Relaxed crystal structures

Lu2TeS2 (Immm), relaxed in HSE06+D3:
{"group": "Immm", "cell": {"a": 4.036, "b": 5.215, "c": 12.883}, "sites": [["Lu", "4i", 0, 0, 0.1683], ["Te", "2b", 0, 0.5, 0.5], ["S", "4j", 0.5, 0, 0.3033]]}

Sc2SeS2 (Immm), relaxed in HSE06+D3:
{"group": "Immm", "cell": {"a": 3.705, "b": 5.049, "c": 11.543}, "sites": [["Sc", "4i", 0, 0, 0.1644], ["Se", "2b", 0, 0.5, 0.5], ["S", "4j", 0.5, 0, 0.3152]]}

Lu2SeS2 (Immm), relaxed in HSE06+D3:
{"group": "Immm", "cell": {"a": 3.886, "b": 5.24, "c": 12.146}, "sites": [["Lu", "4i", 0, 0, 0.1624], ["Se", "2b", 0, 0.5, 0.5], ["S", "4j", 0.5, 0, 0.3115]]}
